Relaxed structures: Fm-3m Ag(100) on I-42d AgInSe2(110)

12 cells of Ag(100) on 2 of AgInSe2(110), with [011] along [1-10]; the film is strained by +2.0% and +0.1% in the plane and −1.4% along its normal. The learned potential PET-MAD placed the film on the substrate, for up to three pairs of terminations. DFT then relaxed up to 6 Å on each side of the interface, with the rest of the substrate held and the rest of the film rigid, and the same atoms of each slab alone.

The interface (Ag94In22Se44), relaxed in r2SCAN+rVV10:
160
Lattice="5.1362 6.9808 0 -9.4878 6.9808 0 0 0 48" pbc="T T F"
Se -4.614 6.185 6.88
Se 2.698 6.185 6.88
Se 0.02 2.693 7.428
Se -2.156 9.674 7.428
In -2.646 7.216 8.009
In 4.666 7.216 8.009
Ag -4.986 3.939 8.053
Ag 2.326 3.939 8.053
Ag -5.486 6.789 9.258
Ag 1.826 6.789 9.258
In -1.106 3.61 9.561
Se -8.168 6.192 9.552
Se -0.856 6.192 9.552
Se -5.657 9.51 9.635
Se 1.655 9.51 9.635
In -3.282 10.591 9.561
Se 0.095 2.654 11.683
Se -4.672 6.073 11.698
Se 2.64 6.073 11.698
Ag -2.193 6.985 11.707
Ag 5.119 6.985 11.707
Se -2.081 9.635 11.683
In -6.928 10.443 11.704
In 0.384 10.443 11.704
Se -5.747 9.58 13.845
Se 1.565 9.58 13.845
Ag -1.088 3.49 13.868
Se -8.288 6.127 13.891
Se -0.976 6.127 13.891
In -5.832 6.981 13.868
In 1.48 6.981 13.868
Ag -3.264 10.471 13.868
In 0 0 16.035
Ag -4.744 3.49 16.035
Ag 2.568 3.49 16.035
Se -4.632 6.127 16.012
Se 2.68 6.127 16.012
In -2.176 6.981 16.035
Se 0.084 2.599 16.058
Se -2.091 9.58 16.058
Se -3.544 2.636 18.224
In -1.088 3.49 18.201
Se -1.003 6.09 18.178
Ag -5.832 6.981 18.201
Ag 1.48 6.981 18.201
Se -5.72 9.617 18.224
In -3.264 10.471 18.201
Se -3.179 13.07 18.178
Se 0.112 2.636 20.345
Se -2.064 9.617 20.345
Ag 0 0 20.368
In -4.744 3.49 20.368
In 2.568 3.49 20.368
Se -4.659 6.09 20.391
Se 2.653 6.09 20.391
Ag -2.176 6.981 20.368
Ag -1.088 3.49 22.535
In -5.832 6.981 22.535
In 1.48 6.981 22.535
Se -5.747 9.58 22.512
Se 1.565 9.58 22.512
Ag -3.264 10.471 22.535
Se -8.288 6.127 22.558
Se -0.976 6.127 22.558
Se 0.141 2.529 24.602
Ag -4.84 3.578 24.621
Ag 2.496 3.622 24.551
Se -4.623 6.17 24.684
Se 2.647 6.182 24.714
In -2.151 7.044 24.706
In -4.338 13.89 24.738
Se -2.141 9.639 24.768
In -1.124 3.516 26.612
Se 1.637 9.444 26.618
Se -5.828 9.717 26.742
Se -1.112 6.116 26.913
Ag -5.856 7.091 26.866
In -3.346 10.453 26.958
Se -3.318 13.1 26.994
Ag 1.525 6.819 27.079
Ag -3.165 6.831 28.589
Ag 4.243 7.319 28.654
Se 0.069 2.742 28.794
Se -5.272 5.374 28.827
In -3.878 2.999 29.121
In -6.67 8.872 29.085
Se -2.395 9.341 29.12
Se 2.327 5.686 29.299
Ag -1.474 3.186 31.007
Ag -6.235 6.633 31.044
Ag 1.959 7.826 30.989
Ag -4.455 8.935 31.038
Ag 0.23 5.481 31.064
Ag -2.775 11.301 31.081
Ag 0.893 1.312 31.185
Ag 2.671 3.697 31.223
Ag -3.762 4.994 31.156
Ag 4.402 5.989 31.157
Ag -2.043 7.186 31.19
Ag -0.417 9.512 31.242
Ag -1.152 1.109 33.105
Ag -3.447 2.844 33.082
Ag 0.572 3.421 33.111
Ag -5.86 4.622 33.128
Ag -1.736 5.155 33.104
Ag 2.296 5.768 33.141
Ag -8.223 6.296 33.112
Ag -4.159 6.949 33.136
Ag -0.021 7.477 33.146
Ag -6.487 8.634 33.108
Ag -4.777 10.964 33.149
Ag -2.445 9.252 33.158
Ag 0.933 1.38 35.123
Ag 2.64 3.706 35.123
Ag -3.799 4.879 35.121
Ag 4.354 6.047 35.143
Ag 1.987 7.8 35.142
Ag -0.371 9.539 35.126
Ag -1.442 3.134 35.152
Ag 0.27 5.452 35.158
Ag -6.194 6.63 35.15
Ag -2.094 7.201 35.153
Ag -4.474 8.951 35.162
Ag -2.754 11.281 35.169
Ag -1.109 1.098 37.154
Ag -3.481 2.843 37.154
Ag 0.603 3.425 37.154
Ag -5.853 4.588 37.154
Ag -1.768 5.17 37.154
Ag 2.315 5.752 37.154
Ag -8.224 6.334 37.154
Ag -4.14 6.915 37.154
Ag -0.056 7.497 37.154
Ag -6.512 8.66 37.154
Ag -2.428 9.242 37.154
Ag -4.8 10.987 37.154
Ag 0.93 1.387 39.174
Ag -1.442 3.132 39.174
Ag 2.642 3.714 39.174
Ag -3.814 4.877 39.174
Ag 0.27 5.459 39.174
Ag 4.354 6.041 39.174
Ag -6.186 6.623 39.174
Ag -2.102 7.204 39.174
Ag 1.982 7.786 39.174
Ag -4.474 8.95 39.174
Ag -0.39 9.531 39.174
Ag -2.762 11.276 39.174
Ag -1.113 1.098 41.149
Ag -3.485 2.843 41.149
Ag 0.599 3.425 41.149
Ag -5.857 4.589 41.149
Ag -1.773 5.17 41.149
Ag 2.311 5.752 41.149
Ag -8.229 6.334 41.149
Ag -4.145 6.915 41.149
Ag -0.061 7.497 41.149
Ag -6.517 8.661 41.149
Ag -2.433 9.242 41.149
Ag -4.805 10.988 41.149

The strained slab of Fm-3m Ag(100) alone (Ag72), relaxed in r2SCAN+rVV10:
72
Lattice="5.1362 6.9808 0 -9.4878 6.9808 0 0 0 23.04" pbc="T T F"
Ag 0.931 1.393 6.519
Ag -1.441 3.138 6.519
Ag 2.643 3.72 6.519
Ag -3.813 4.883 6.519
Ag 0.271 5.465 6.519
Ag 4.355 6.047 6.519
Ag -6.185 6.628 6.519
Ag -2.101 7.21 6.519
Ag 1.983 7.792 6.519
Ag -4.473 8.955 6.519
Ag -0.389 9.537 6.519
Ag -2.761 11.282 6.519
Ag -1.11 1.1 8.495
Ag -3.482 2.845 8.495
Ag 0.602 3.427 8.495
Ag -5.854 4.591 8.495
Ag -1.77 5.172 8.495
Ag 2.314 5.754 8.495
Ag -8.226 6.336 8.495
Ag -4.142 6.918 8.495
Ag -0.058 7.499 8.495
Ag -6.514 8.663 8.495
Ag -2.43 9.245 8.495
Ag -4.802 10.99 8.495
Ag 0.933 1.391 10.514
Ag -1.439 3.136 10.514
Ag 2.645 3.718 10.514
Ag -3.811 4.881 10.514
Ag 0.273 5.463 10.514
Ag 4.357 6.044 10.514
Ag -6.183 6.626 10.514
Ag -2.099 7.208 10.514
Ag 1.985 7.79 10.514
Ag -4.471 8.953 10.514
Ag -0.387 9.535 10.514
Ag -2.759 11.28 10.514
Ag -1.107 1.1 12.525
Ag -3.479 2.845 12.525
Ag 0.605 3.427 12.525
Ag -5.851 4.59 12.525
Ag -1.767 5.172 12.525
Ag 2.317 5.754 12.525
Ag -8.223 6.335 12.525
Ag -4.139 6.917 12.525
Ag -0.055 7.499 12.525
Ag -6.511 8.662 12.525
Ag -2.427 9.244 12.525
Ag -4.799 10.989 12.525
Ag 0.931 1.389 14.546
Ag -1.441 3.134 14.546
Ag 2.643 3.716 14.546
Ag -3.813 4.879 14.546
Ag 0.271 5.461 14.546
Ag 4.355 6.043 14.546
Ag -6.185 6.624 14.546
Ag -2.101 7.206 14.546
Ag 1.983 7.788 14.546
Ag -4.473 8.951 14.546
Ag -0.389 9.533 14.546
Ag -2.761 11.278 14.546
Ag -1.111 1.1 16.521
Ag -3.483 2.845 16.521
Ag 0.601 3.427 16.521
Ag -5.855 4.59 16.521
Ag -1.771 5.172 16.521
Ag 2.313 5.754 16.521
Ag -8.227 6.336 16.521
Ag -4.143 6.917 16.521
Ag -0.059 7.499 16.521
Ag -6.515 8.662 16.521
Ag -2.431 9.244 16.521
Ag -4.803 10.989 16.521
